Relaxed structures: amorphous SiO2/HfO2 with an oxide layer of 50% B and 50% Pb

Each slab has the added oxide between SiO2 below and HfO2 above. Learned potentials melted, quenched and relaxed it. DFT then relaxed only its middle, for up to 12 steps.

A slab (B4Hf24O106Pb4Si24), relaxed in r2SCAN:
162
Lattice="10.5 0 0 0 10.5 0 0 0 29" pbc="T T F"
O 6.974 1.133 5.107
O 1.548 0.157 5.332
O 4.211 0.313 5.288
O 9.504 0.503 5.298
O 8.792 3.213 5.297
Si 8.408 1.641 5.696
O 10.424 8.464 5.825
O 9.564 5.928 5.946
Si 5.689 0.572 5.958
Si 2.854 0.858 6.004
Si 0.152 10.073 5.991
O 3.076 2.492 6.079
Si 8.686 4.574 6.243
O 7.142 5.053 6.224
O 6.045 9.573 6.452
Si 9.586 7.378 6.723
O 4.683 4.481 6.841
O 8.088 7.968 6.822
O 5.433 1.809 6.995
Si 4.251 2.934 7.141
O 8.391 1.663 7.331
Si 5.97 5.375 7.288
O 5.741 6.997 7.367
Si 6.633 8.383 7.365
O 2.651 0.529 7.614
O 0.215 10.229 7.627
O 0.504 2.255 7.669
O 9.149 4.119 7.737
Si 9.465 2.589 8.133
Si 1.196 0.878 8.248
O 10.138 7.206 8.256
O 3.826 2.789 8.68
O 6.43 4.784 8.724
O 6.766 9.087 8.807
O 9.365 2.33 9.71
Si 0.129 7.037 9.752
O 7.156 0.887 9.851
O 0.962 1 9.864
O 10.473 5.469 10.134
Si 3.628 3.179 10.207
O 2.157 3.816 10.175
Si 6.622 9.896 10.172
Si 6.243 4.62 10.313
O 1.661 7.384 10.258
O 9.662 8.037 10.572
O 4.696 4.306 10.659
O 7.223 3.445 10.805
O 5.132 10.08 10.804
Si 10.403 1.795 11
Si 0.963 4.504 10.987
Si 7.532 1.89 11.069
O 6.593 5.98 11.117
O 3.849 1.904 11.176
O 7.52 9.239 11.394
O 0.093 3.351 11.63
O 8.9 1.399 11.82
Si 1.996 7.035 11.825
Si 4.827 0.806 11.86
Si 8.834 8.422 11.87
O 1.687 5.446 12.103
O 0.867 1.162 12.238
O 6.326 1.465 12.198
O 3.517 7.29 12.265
Si 6.951 6.255 12.673
O 8.376 7.063 12.652
O 0.907 7.736 12.756
O 9.596 9.252 13.055
O 4.217 0.265 13.236
O 5.883 7.296 13.351
O 7.177 4.94 13.539
Si 4.299 7.18 13.685
B 0.368 8.67 13.709
Si 0.908 0.856 13.767
O 1.292 9.785 13.918
Pb 7.76 0.15 14.085
Pb 10.127 5.753 14.138
O 4.178 5.716 14.436
O 9.948 1.197 14.514
O 3.731 8.272 14.708
O 2.039 1.478 14.784
O 0.089 7.987 14.939
Hf 3.323 10.2 14.933
B 9.65 2.475 15.008
O 0.121 3.355 15.278
B 3.154 5.303 15.272
O 8.319 2.612 15.364
O 2.018 6.035 15.417
Pb 6.675 4.622 15.611
O 3.324 4.119 15.937
O 8.546 5.83 15.851
O 4.742 0.115 16.17
Hf 1.816 2.965 16.442
O 7.602 0.055 16.545
O 1.898 9.646 16.454
Hf 1.366 7.624 16.564
B 9.06 6.185 17.053
Hf 8.244 1.832 17.29
O 10.43 6.333 17.26
Hf 5.885 10.219 17.67
O 2.49 1.529 17.758
O 10.046 1.392 17.985
O 1.006 3.759 17.96
O 2.806 7.502 17.985
O 6.201 8.326 18.045
Hf 0.921 10.443 17.997
O 8.332 6.493 18.148
O 0.088 8.669 18.126
O 8.367 3.593 18.229
O 6.531 1.622 18.343
O 4.358 10.221 19.141
O 6.144 5.045 19.218
Hf 6.625 6.967 19.391
Hf 10.059 7.104 19.393
Hf 10.163 3.307 19.535
Hf 3.158 1.345 19.673
Hf 6.667 3.225 19.72
Hf 3.209 8.515 19.658
O 1.885 10.188 19.678
Pb 2.494 5.126 19.771
O 0.056 5.215 19.78
O 1.419 2.376 20.225
O 4.791 2.414 20.208
O 8.434 2.426 20.338
O 1.486 7.41 20.25
O 4.781 7.42 20.252
O 8.341 7.517 20.311
O 3.114 3.656 21.912
O 6.625 3.654 21.915
O 10.122 3.656 21.915
O 3.117 8.904 21.907
O 6.626 8.904 21.909
O 10.12 8.905 21.908
O 3.116 1.127 22.107
O 6.622 1.127 22.105
O 10.118 1.128 22.11
O 3.12 6.376 22.108
O 6.618 6.375 22.104
O 10.117 6.375 22.108
Hf 1.367 2.243 22.399
Hf 4.869 2.241 22.391
Hf 8.37 2.245 22.397
Hf 1.367 7.49 22.39
Hf 4.87 7.491 22.392
Hf 8.369 7.492 22.39
Hf 3.117 4.904 23.499
Hf 6.618 4.907 23.498
Hf 10.118 4.905 23.501
Hf 3.117 10.152 23.494
Hf 6.62 10.156 23.494
Hf 10.118 10.152 23.495
O 1.367 0.798 23.925
O 4.869 0.8 23.917
O 8.368 0.802 23.924
O 1.37 3.609 23.875
O 4.865 3.61 23.863
O 8.373 3.61 23.874
O 1.367 6.052 23.922
O 4.87 6.052 23.925
O 8.364 6.053 23.922
O 1.371 8.855 23.864
O 4.87 8.859 23.863
O 8.372 8.859 23.865

A slab (B4Hf24O106Pb4Si24), relaxed in r2SCAN:
162
Lattice="10.5 0 0 0 10.5 0 0 0 29" pbc="T T F"
O 3.003 5.303 5.116
O 2.218 7.992 5.149
O 0.328 6.162 5.349
O 0.389 10.054 5.386
O 3.007 0.001 5.679
O 3.948 2.685 5.67
Si 1.937 6.441 5.654
O 8.006 0.011 5.807
O 5.602 4.932 5.896
O 9.13 8.247 5.875
Si 1.809 9.397 5.912
Si 4.059 4.326 5.962
O 8.254 5.712 6.114
Si 9.542 6.713 6.227
Si 9.46 9.825 6.17
Si 3.913 1.186 6.388
O 5.473 0.71 6.545
Si 6.841 5.403 6.894
Si 6.946 0.243 7.051
O 2.064 6.485 7.279
O 3.537 4.511 7.443
O 1.465 8.93 7.474
O 6.519 6.773 7.717
O 9.767 10.467 7.66
O 3.166 1.264 7.834
O 10.076 6.903 7.754
O 7.048 4.171 7.949
O 6.835 9.361 7.92
O 7.665 1.368 8.002
Si 1.074 7.456 8.115
Si 9.141 1.09 8.676
Si 6.793 7.977 8.776
O 10.055 2.446 8.912
Si 3.416 4.154 8.965
O 2.007 3.396 9.148
O 4.805 3.348 9.239
Si 2.986 0.602 9.331
Si 6.328 3.863 9.367
O 4.026 9.853 9.384
O 1.19 7.316 9.702
O 8.154 7.806 9.685
O 3.445 5.585 9.755
O 1.496 0.308 9.926
Si 0.584 3.245 9.902
O 5.623 8.003 9.893
O 8.856 0.448 10.132
O 6.395 5.268 10.185
O 0.14 4.803 10.269
O 7.007 2.8 10.391
Si 5.008 9.352 10.57
O 3.351 1.433 10.707
Si 0.638 6.255 10.803
O 6.29 10.356 10.816
Si 7.818 0.128 11.306
O 0.783 2.434 11.286
Si 8.464 7.731 11.281
Si 3.409 5.484 11.364
Si 1.849 1.157 11.474
O 3.395 3.9 11.569
O 9.921 7.037 11.554
Si 6.323 5.619 11.755
O 1.952 6.111 11.818
Si 6.709 2.66 11.992
O 4.312 9.049 12.003
O 8.352 9.216 11.966
O 4.764 6.061 12.075
O 7.354 6.82 12.06
O 7.72 1.409 12.361
O 1.171 0.048 12.528
O 5.264 2.21 12.539
O 6.791 4.242 12.576
Si 3.818 2.935 12.806
O 2.656 1.848 12.996
Pb 2.153 8.617 13.076
Pb 5.652 9.074 13.933
O 3.93 3.998 14.007
Pb 0.75 1.474 14.467
O 5.942 6.778 14.496
O 3.661 9.061 14.967
O 9.422 10.443 15.133
Hf 5.214 4.803 15.24
B 7.101 6.697 15.233
O 8.036 7.67 15.35
O 0.891 8.272 15.579
O 7.198 5.485 15.92
B 8.678 0.708 15.99
O 8.797 2.087 16.011
O 5.498 3.047 16.07
Hf 9.589 8.647 16.229
O 1.574 0.422 16.367
Hf 2.481 9.098 16.514
O 4.124 5.534 16.578
O 7.902 10.491 16.866
B 9.404 2.841 17.017
O 9.301 4.185 17.094
B 5.131 2.517 17.255
O 3.867 2.439 17.745
Hf 8.069 5.711 17.816
O 9.399 7.205 17.807
O 10.168 2.154 17.943
O 10.272 9.547 17.908
O 2.864 7.627 17.973
O 6.231 2.134 18.065
O 6.281 6.651 18.239
Hf 1.024 0.595 18.434
O 2.806 10.097 18.383
Hf 3.992 5.935 18.487
Hf 7.159 0.371 18.719
O 5.682 9.625 18.891
O 2.46 4.755 19.014
O 7.923 4.449 19.324
O 4.943 4.424 19.502
Hf 3.293 3.004 19.596
Pb 10.488 4.018 19.57
Hf 9.89 8.311 19.638
O 8.151 9.404 19.627
Hf 6.479 8.012 19.715
Hf 6.503 3.203 19.844
Hf 2.627 8.591 19.779
O 1.506 2.006 19.904
O 0.936 9.768 20.045
O 7.871 1.662 20.131
O 1.141 7.215 20.142
O 4.494 7.296 20.134
O 8.275 6.991 20.191
O 4.81 1.878 20.306
O 2.934 8.3 21.838
O 6.438 8.304 21.837
O 9.941 8.301 21.835
O 2.934 3.052 21.854
O 6.431 3.053 21.851
O 9.932 3.055 21.851
O 2.936 0.525 22.042
O 6.434 0.527 22.046
O 9.937 0.527 22.039
O 2.938 5.771 22.037
O 6.436 5.774 22.03
O 9.936 5.773 22.035
Hf 1.186 1.641 22.333
Hf 4.685 1.642 22.338
Hf 8.187 1.642 22.335
Hf 1.187 6.888 22.318
Hf 4.686 6.89 22.316
Hf 8.187 6.891 22.316
Hf 2.936 4.306 23.436
Hf 6.435 4.309 23.431
Hf 9.934 4.307 23.433
Hf 2.936 9.549 23.426
Hf 9.938 9.55 23.423
Hf 6.436 9.551 23.427
O 1.181 3.008 23.808
O 4.687 3.011 23.811
O 8.184 3.013 23.807
O 8.183 5.456 23.85
O 1.186 8.252 23.794
O 4.689 8.257 23.789
O 8.189 8.258 23.789
O 1.186 0.194 23.855
O 4.683 0.198 23.86
O 8.189 0.199 23.856
O 1.186 5.45 23.851
O 4.687 5.455 23.852

A slab (B4Hf24O106Pb4Si24), relaxed in r2SCAN:
162
Lattice="10.5 0 0 0 10.5 0 0 0 29" pbc="T T F"
O 5.545 3.432 5.241
O 0.218 3.483 5.236
O 7.656 1.917 5.309
O 2.867 2.865 5.274
O 0.972 0.906 5.372
O 0.403 8.743 5.429
O 8.999 10.304 5.429
O 10.279 6.094 5.546
O 8.203 4.44 5.645
Si 1.363 2.436 5.763
Si 7.058 3.302 5.857
Si 9.795 4.607 5.996
O 2.228 7.192 5.959
Si 0.024 10.211 5.951
Si 4.264 2.882 6.12
Si 7.805 0.562 6.174
Si 0.621 7.326 6.17
O 6.435 10.212 6.17
O 4.045 9.175 6.419
O 4.459 1.349 6.649
Si 3.308 7.849 6.968
Si 5.028 10.358 6.952
O 4.31 6.599 7.258
O 1.403 2.57 7.384
O 6.815 3.069 7.428
O 4.238 3.925 7.378
O 10.083 4.404 7.608
O 0.079 10.281 7.588
O 8.265 0.832 7.719
O 2.075 5.135 7.789
O 0.199 7.421 7.754
Si 3.682 5.298 8.011
Si 1.043 3.939 8.184
O 2.537 8.238 8.357
O 5.268 10.115 8.531
Si 9.358 0.05 8.64
Si 6.455 3.212 8.957
Si 1.137 7.771 9.033
O 8.662 9.138 9.055
O 6.501 4.796 9.29
O 5.053 2.544 9.443
O 3.929 5.605 9.587
O 1.205 3.584 9.729
O 9.833 0.89 9.943
O 7.581 2.494 9.874
O 1.262 6.473 10.014
O 7.774 6.862 10.113
O 0.651 8.905 10.101
Si 5.194 9.664 10.084
O 4.461 8.223 10.209
Si 7.974 8.456 10.348
Si 6.982 5.554 10.634
Si 4.334 6.699 10.733
O 6.67 9.348 10.677
O 4.509 0.404 10.895
Si 4.656 2.031 10.937
Si 1.721 3.357 11.241
O 3.262 2.793 11.35
O 5.688 6.138 11.433
Si 10.056 1.199 11.534
Si 7.495 2.792 11.47
O 7.725 4.433 11.573
Si 1.631 6.355 11.601
O 8.96 8.509 11.619
Si 0.048 8.813 11.633
O 0.725 2.26 11.853
O 5.936 2.453 11.899
O 3.186 6.698 11.858
O 1.476 4.784 12.014
O 8.666 1.871 12.123
O 0.085 10.32 12.241
O 0.75 7.516 12.347
Pb 9.344 5.358 14.289
Pb 4.685 4.696 14.355
O 7.057 4.478 14.625
O 3.933 9.213 14.917
O 5.567 2.776 15.342
O 0.247 3.915 15.293
O 1.511 8.86 15.301
B 6.819 3.402 15.417
O 6.596 10.219 15.516
O 1.764 5.765 15.626
B 1.426 4.457 15.742
O 9.759 6.943 15.723
B 2.84 8.898 15.651
Pb 8.967 9.158 15.691
O 4.875 6.383 15.769
Hf 5.458 8.626 16.193
Pb 0.74 1.69 16.267
O 7.656 2.806 16.322
O 2.305 3.564 16.342
O 7.396 7.948 16.625
Hf 6.098 1.21 16.741
Hf 1.077 7.345 16.67
O 3.048 8.361 16.948
B 4.716 6.203 17.118
O 5.15 9.942 17.624
O 9.995 8.506 17.73
O 4.282 5.106 17.817
O 7.048 5.236 17.779
O 4.625 2.09 17.863
O 9.809 2.246 17.89
O 5.157 7.278 17.87
O 9.522 5.194 18.087
Hf 8.252 6.844 18.119
O 1.905 1.644 18.291
Hf 3.117 3.36 18.277
Hf 8.171 3.534 18.33
O 7.115 1.471 18.453
O 1.375 6.653 18.539
Hf 4.015 8.889 19.105
O 2.117 9.29 19.299
O 1.576 3.828 19.508
Hf 0.376 1.999 19.563
Hf 0.316 5.383 19.625
Hf 5.702 5.625 19.555
Hf 0.277 8.878 19.609
Hf 5.575 1.931 19.709
O 7.117 6.955 19.692
O 6.745 3.7 19.753
O 9.982 0.164 19.991
O 4.224 3.504 20.041
O 4.494 0.15 20.086
O 9.533 3.572 20.077
O 4.25 7.108 20.135
O 9.709 7.134 20.059
O 0.316 1.878 21.747
O 5.565 1.877 21.745
O 0.318 5.379 21.748
O 5.568 5.379 21.747
O 0.317 8.877 21.747
O 5.567 8.877 21.748
O 3.038 1.876 21.942
O 8.289 1.875 21.941
O 3.038 5.374 21.942
O 8.289 5.375 21.943
O 3.039 8.873 21.943
O 8.289 8.875 21.942
Hf 4.152 0.125 22.23
Hf 9.402 0.125 22.229
Hf 4.152 3.624 22.23
Hf 9.404 3.624 22.231
Hf 4.154 7.125 22.232
Hf 9.403 7.126 22.231
Hf 1.567 1.873 23.331
Hf 6.816 1.873 23.331
Hf 1.567 5.373 23.333
Hf 6.817 5.373 23.332
Hf 1.567 8.872 23.332
Hf 6.817 8.873 23.331
O 0.271 0.127 23.704
O 5.52 0.129 23.703
O 0.27 3.627 23.705
O 5.521 3.627 23.703
O 0.27 7.129 23.707
O 5.52 7.128 23.706
O 2.712 0.123 23.753
O 7.962 0.123 23.753
O 2.713 3.623 23.756
O 7.963 3.623 23.755
O 2.711 7.121 23.755
O 7.961 7.123 23.754

A slab (B4Hf24O106Pb4Si24), relaxed in r2SCAN:
162
Lattice="10.5 0 0 0 10.5 0 0 0 29" pbc="T T F"
O 1.528 5.65 5.188
O 10.086 7.745 5.287
O 4.692 8.739 5.329
O 2.846 0.21 5.436
O 2.357 2.89 5.389
O 7.409 8.107 5.375
O 0.362 1.265 5.463
O 3.949 4.829 5.813
O 2.122 8.178 5.808
Si 2.369 4.428 5.943
Si 0.961 7.053 5.869
O 8.904 10.155 5.857
Si 1.901 1.433 5.951
Si 8.849 8.543 6.008
Si 3.306 9.261 6.035
O 8.444 2.309 6.088
O 6.804 4.389 6.101
Si 5.981 8.136 6.139
Si 9.491 1.085 6.309
Si 5.364 5.053 6.582
O 5.612 6.641 6.622
Si 8.04 3.655 6.912
O 9.398 4.539 7.164
O 1.598 4.3 7.398
O 0.579 6.617 7.386
O 6.166 9.104 7.447
O 1.927 1.31 7.584
O 8.875 8.168 7.582
O 3.611 9.394 7.635
O 9.86 1.13 7.896
Si 0.256 5.11 7.902
O 5.057 4.369 8.013
O 7.438 3.297 8.389
Si 4.966 9.235 8.526
Si 0.757 1.27 8.7
Si 6.103 3.817 9.108
Si 8.851 8.217 9.204
O 4.837 7.873 9.422
O 0.099 5.19 9.495
O 0.779 2.595 9.629
O 5.12 10.449 9.577
O 10.378 8.11 9.726
O 0.919 0.083 9.776
O 7.992 6.999 9.843
O 8.175 9.528 9.854
O 5.375 2.678 9.959
O 6.517 4.987 10.098
O 2.424 7.95 10.404
Si 3.977 7.805 10.802
O 2.972 3.232 10.935
Si 7.523 5.913 10.934
Si 0.915 7.986 10.95
Si 1.439 2.822 11.097
Si 10.408 5.266 11.1
Si 5.208 10.466 11.212
Si 0.456 0.223 11.338
Si 4.474 2.776 11.29
O 9.389 0.571 11.541
O 8.845 5.153 11.471
O 4.12 6.374 11.534
Si 8.173 9.933 11.456
O 6.729 0.145 11.695
O 0.562 6.608 11.716
O 4.491 9.077 11.707
O 0.631 4.011 11.815
O 4.436 1.255 11.852
O 1.288 1.462 11.977
O 0.825 9.273 11.969
O 5.066 3.929 12.257
O 6.611 6.205 12.252
Si 5.133 5.542 12.485
O 8.479 8.826 12.54
O 4.694 5.714 14.025
Pb 9.285 3.476 14.477
Pb 9.63 9.674 14.473
O 0.114 5.3 14.874
B 10.043 6.527 14.86
O 8.711 6.773 14.878
O 0.376 7.683 14.853
B 5.437 6.168 15.068
O 5.486 7.504 15.389
Pb 4.053 1.05 15.545
O 0.118 1.983 15.546
B 1.493 8.117 15.628
O 6.207 5.365 15.858
O 2.54 7.291 15.866
O 5.826 2.232 15.983
O 1.361 9.391 16.077
Pb 2.055 4.985 16.268
Hf 7.428 7.443 16.31
O 8.507 3.898 16.487
O 8.481 9.136 16.461
B 0.342 2.081 16.849
O 3.95 9.669 16.867
Hf 6.52 3.685 16.976
Hf 4.203 7.762 17.25
O 3.185 1.371 17.628
O 0.531 3.265 17.564
O 0.452 0.978 17.744
O 3.884 5.782 17.691
O 8.26 6.349 17.711
O 0.602 5.948 17.843
O 8.011 1.225 17.881
O 6.109 7.713 17.941
Hf 2.127 10.024 17.923
Hf 9.451 4.681 18.189
Hf 9.109 10.077 18.257
O 4.992 3.415 18.516
O 2.72 8.196 18.621
O 0.351 9.017 18.703
O 7.498 3.939 18.787
O 8.04 8.908 19.34
Hf 4.089 1.822 19.389
Hf 0.897 7.18 19.408
Hf 4.053 4.997 19.458
Hf 7.474 7.069 19.487
Hf 7.825 2.132 19.596
Hf 0.843 2.244 19.557
O 2.638 3.302 19.694
O 9.703 3.375 19.74
O 2.325 0.634 19.897
O 5.945 1.16 19.95
O 9.437 6.196 19.914
O 9.49 0.823 19.999
O 5.814 5.899 20.017
O 2.374 5.96 20.059
O 4.167 7.266 21.648
O 0.665 2.017 21.651
O 4.166 2.016 21.654
O 7.668 2.018 21.653
O 0.668 7.265 21.651
O 7.666 7.268 21.651
O 0.671 4.739 21.847
O 4.169 4.739 21.848
O 7.668 4.741 21.846
O 0.673 9.991 21.849
O 4.169 9.989 21.849
O 7.669 9.991 21.848
Hf 2.421 0.604 22.139
Hf 5.919 0.605 22.138
Hf 9.421 0.604 22.136
Hf 2.419 5.854 22.135
Hf 5.919 5.854 22.134
Hf 9.419 5.854 22.133
Hf 0.669 3.268 23.236
Hf 4.169 3.269 23.238
Hf 7.669 3.269 23.236
Hf 0.67 8.518 23.235
Hf 4.169 8.517 23.235
Hf 7.668 8.518 23.235
O 2.417 1.976 23.608
O 5.919 1.976 23.608
O 9.419 1.972 23.608
O 2.421 7.225 23.605
O 5.917 7.225 23.605
O 9.418 7.222 23.605
O 2.419 4.417 23.665
O 5.92 4.416 23.662
O 9.419 4.414 23.659
O 2.42 9.666 23.667
O 5.919 9.665 23.663
O 9.42 9.662 23.659

A slab (B4Hf24O106Pb4Si24), relaxed in r2SCAN:
162
Lattice="10.5 0 0 0 10.5 0 0 0 29" pbc="T T F"
O 2.196 9.582 5.139
O 3.457 1.497 5.278
O 4.907 9.695 5.297
O 2.229 6.995 5.424
O 3.56 4.339 5.521
O 10.252 8.343 5.654
Si 3.481 10.419 5.709
Si 1.383 8.343 5.858
O 7.583 8.795 5.909
Si 3.714 2.834 6.208
Si 2.72 5.62 6.188
O 10.402 2.577 6.419
Si 6.082 9.27 6.374
O 9.355 0.16 6.494
O 1.267 4.969 6.508
Si 9.071 9.065 6.565
O 5.261 2.635 6.728
O 6.335 0.138 7.189
Si 0.986 3.529 7.183
O 5.471 8.047 7.238
Si 9.438 1.567 7.275
O 2.467 2.821 7.305
O 3.37 10.364 7.349
O 7.912 2.169 7.428
O 3.667 6.087 7.434
Si 6.341 1.71 7.544
O 1.453 8.596 7.464
Si 4.519 7.212 8.246
O 9.073 8.654 8.154
Si 2.511 9.425 8.367
O 0.241 3.894 8.556
O 10.253 1.353 8.669
O 9.43 6.233 8.894
O 3.45 8.221 8.957
O 5.84 1.78 9.117
O 5.394 6.524 9.421
Si 9.114 7.688 9.411
Si 9.849 4.82 9.513
O 1.996 10.294 9.643
O 8.393 4.141 9.876
O 8.13 1.278 10.088
O 7.657 7.731 10.072
Si 9.72 1.264 10.213
Si 6.63 1.562 10.514
O 10.238 7.983 10.506
Si 6.385 6.935 10.635
O 0.147 5.011 10.913
O 9.994 10.431 11.031
O 10.353 2.456 11.06
Si 2.395 10.36 11.246
Si 7.633 4.197 11.318
O 3.861 9.726 11.286
O 6.165 0.306 11.449
O 6.595 2.938 11.408
O 6.815 5.598 11.456
O 5.761 8.032 11.636
Si 10.361 9.037 11.713
Si 10.374 3.793 11.973
O 1.472 9.23 12.032
Si 5.277 9.535 11.951
O 2.335 1.238 12.062
O 8.801 4.072 12.466
O 1.023 3.719 13.065
O 9.707 8.561 13.088
O 5.239 9.607 13.578
O 9.08 1.106 13.687
Hf 2.127 2.198 13.885
O 4.03 7.617 14.271
Pb 6.911 1.513 14.442
Pb 7.9 7.923 14.498
Pb 1.264 8.764 14.471
B 4.697 8.786 14.57
O 2.564 0.342 14.783
Si 9.764 1.316 15.094
O 0.633 2.16 15.138
O 3.297 3.206 15.145
B 3.541 6.815 15.34
O 4.145 5.609 15.509
O 7.478 10.036 15.573
O 10.234 10.261 15.688
O 4.822 9.155 15.851
O 2.442 7.229 16.037
O 8.735 2.059 16.105
Pb 0.259 4.851 16.057
O 8.993 6.995 16.129
O 5.27 1.403 16.242
Si 3.567 4.3 16.33
Hf 3.697 0.216 16.407
B 7.41 10.052 16.901
B 10.455 10.137 17.03
O 2.268 4.709 17.203
O 4.544 3.855 17.571
O 7.255 0.676 17.747
O 0.098 8.934 17.696
O 7.584 8.937 17.701
O 0.003 0.743 17.809
O 2.988 9.355 17.822
O 10.274 3.662 17.893
O 0.316 6.376 18.034
O 3.565 1.316 18.148
O 7.217 3.293 18.075
Hf 8.912 7.263 18.108
Hf 5.523 2.03 18.176
Hf 8.95 2.177 18.237
O 4.112 6.783 18.195
Hf 2.155 7.368 18.188
O 6.894 6.444 18.291
Si 5.492 6.915 19.006
Hf 3.572 4.485 19.468
Hf 0.341 4.754 19.51
O 8.94 5.73 19.525
O 5.465 0.432 19.576
Hf 7.22 4.644 19.574
Hf 7.227 9.905 19.558
Hf 0.156 10.018 19.622
Hf 3.364 10.32 19.576
O 8.869 0.608 19.731
O 2.118 5.908 19.68
O 5.639 8.314 19.832
O 8.927 8.495 19.899
O 1.825 8.556 19.897
O 1.69 0.658 20.005
O 5.303 3.165 19.959
O 8.887 3.26 20.022
O 1.936 3.41 19.965
O 5.362 5.658 20.035
O 0.147 4.371 21.631
O 3.646 4.37 21.632
O 7.148 4.372 21.631
O 0.146 9.619 21.613
O 3.643 9.618 21.613
O 7.145 9.619 21.615
O 0.148 1.848 21.822
O 3.651 1.845 21.822
O 7.15 1.847 21.823
O 0.147 7.093 21.814
O 3.648 7.093 21.816
O 7.147 7.092 21.815
Hf 1.9 2.962 22.118
Hf 5.399 2.962 22.118
Hf 8.898 2.963 22.117
Hf 1.897 8.21 22.098
Hf 5.398 8.21 22.098
Hf 8.898 8.209 22.098
Hf 0.148 0.373 23.201
Hf 3.649 0.371 23.201
Hf 7.149 0.373 23.202
Hf 0.147 5.629 23.211
Hf 3.647 5.63 23.212
Hf 7.147 5.629 23.212
O 1.899 1.523 23.637
O 5.401 1.522 23.64
O 8.899 1.522 23.64
O 1.895 4.337 23.586
O 5.397 4.338 23.586
O 8.896 4.337 23.587
O 1.896 6.779 23.631
O 5.397 6.78 23.633
O 8.897 6.779 23.633
O 1.899 9.584 23.566
O 5.396 9.584 23.565
O 8.9 9.582 23.566

A slab (B4Hf24O106Pb4Si24), relaxed in r2SCAN:
162
Lattice="10.5 0 0 0 10.5 0 0 0 29" pbc="T T F"
O 2.8 1.732 5.059
O 3.78 4.45 5.152
O 2.109 9.531 5.292
O 5.702 6.305 5.407
O 2.849 6.98 5.484
Si 3.501 2.99 5.841
Si 4.111 5.93 5.803
O 8.087 7.658 5.878
Si 2.239 0.499 5.99
Si 1.842 8.138 6.133
O 0.204 7.961 6.19
O 4.866 2.257 6.331
O 8.111 5.045 6.28
Si 7.133 6.383 6.279
O 0.777 1.049 6.416
O 9.102 10.183 6.395
Si 9.228 8.556 6.647
O 8.94 2.442 6.704
Si 9.775 1.052 7.004
O 2.535 3.349 7.106
O 3.264 0.193 7.271
Si 8.142 3.76 7.305
O 4.159 5.885 7.427
O 6.579 3.515 7.583
O 2.259 8.384 7.702
Si 5.511 2.351 7.806
O 6.653 6.576 7.822
O 4.837 8.443 7.835
O 8.918 8.432 8.238
Si 3.508 9.333 8.165
Si 5.133 6.892 8.27
O 6.283 1.079 8.451
O 9.939 0.973 8.624
Si 2.794 3.078 8.675
O 8.663 4.085 8.816
O 4.367 2.756 8.874
O 1.886 1.83 9.13
O 2.45 4.357 9.572
Si 8.412 8.767 9.721
O 3.646 9.631 9.741
Si 0.522 1.278 9.781
O 4.829 6.618 9.817
Si 6.776 0.975 10.017
O 7.89 10.287 10.038
O 7.133 7.907 10.233
Si 7.897 3.924 10.258
O 6.424 4.609 10.395
O 7.531 2.337 10.489
O 0.874 10.442 10.62
O 9.638 8.276 10.665
O 5.414 0.697 10.906
O 10.49 2.359 10.876
Si 5.343 5.639 11.013
Si 2.49 4.545 11.18
Si 4.328 9.978 11.178
O 8.909 4.696 11.263
O 1.156 5.437 11.466
O 3.968 5.033 11.622
Si 6.653 7.98 11.799
O 5.324 8.915 11.914
O 2.267 3.127 11.957
O 2.983 10.142 12.141
Si 10.195 5.138 12.155
O 6.119 6.496 12.16
Si 1.321 10.249 12.178
Si 0.765 2.591 12.311
Si 9.604 8.103 12.275
O 8.002 8.435 12.657
O 9.831 6.582 12.81
O 0.336 9.073 12.79
O 0.948 1.132 12.987
O 10.474 3.794 13.075
Pb 4 1.409 14.447
O 3.15 8.179 14.943
O 2.989 3.12 15.368
O 4.001 5.968 15.359
O 2.357 0.26 15.471
B 4.036 7.309 15.508
Pb 6.845 9.276 15.831
O 5.976 3.974 16.143
O 8.36 3.905 16.35
O 8.598 0.173 16.409
O 5 0.417 16.403
Hf 4.039 4.336 16.438
O 4.892 7.937 16.444
Pb 10.12 8.924 16.394
Hf 3.447 9.471 16.521
B 7.096 4.204 16.837
O 8.199 7.715 17.034
Pb 1.734 1.749 17.198
B 9.346 3.746 17.293
O 9.799 2.529 17.696
O 3.921 2.776 17.931
O 2.345 8.443 17.899
O 9.853 4.802 18.034
O 7.072 4.842 18.098
O 3.021 5.112 18.09
O 6.754 10.136 18.249
O 3.336 0.186 18.333
Hf 8.555 0.89 18.264
O 6.912 2.218 18.275
O 10.279 10.156 18.291
Hf 5.167 1.15 18.477
O 10.469 7.267 18.481
Hf 8.474 6.491 18.569
Hf 1.882 6.679 18.842
O 6.327 7.175 19.277
O 1.577 2.758 19.625
B 5.117 6.614 19.618
O 3.979 7.354 19.551
Hf 3.308 3.754 19.715
Hf 6.947 3.62 19.84
Hf 3.076 9.33 19.843
Hf 10.322 3.713 19.867
Hf 10.383 8.973 19.902
Hf 6.903 9.069 19.919
O 8.691 2.578 20.032
O 8.593 7.915 20.016
O 5.091 2.64 20.088
O 5.072 5.315 20.162
O 5.054 10.231 20.229
O 8.495 10.405 20.233
O 8.528 5.144 20.299
O 1.507 5.202 20.273
O 1.59 7.916 20.37
O 1.479 10.408 20.373
O 3.287 4.014 21.958
O 6.787 4.013 21.96
O 10.287 4.015 21.961
O 3.288 9.262 21.959
O 6.787 9.263 21.959
O 10.286 9.264 21.958
O 3.288 1.29 22.154
O 6.788 1.29 22.156
O 10.287 1.291 22.155
O 3.288 6.54 22.156
O 6.789 6.54 22.156
O 10.289 6.542 22.152
Hf 1.536 0.178 22.441
Hf 5.037 0.177 22.443
Hf 8.536 0.179 22.443
Hf 1.537 5.428 22.444
Hf 5.037 5.428 22.444
Hf 8.538 5.427 22.443
Hf 3.288 2.764 23.542
Hf 6.787 2.765 23.544
Hf 10.288 2.764 23.544
Hf 3.288 8.014 23.543
Hf 6.789 8.012 23.543
Hf 10.288 8.013 23.541
O 1.54 4.058 23.916
O 5.033 4.058 23.916
O 8.534 4.06 23.918
O 1.536 9.308 23.914
O 5.037 9.308 23.916
O 8.536 9.308 23.916
O 1.536 1.617 23.966
O 5.037 1.617 23.967
O 8.538 1.619 23.968
O 1.536 6.867 23.968
O 5.038 6.867 23.968
O 8.54 6.867 23.968
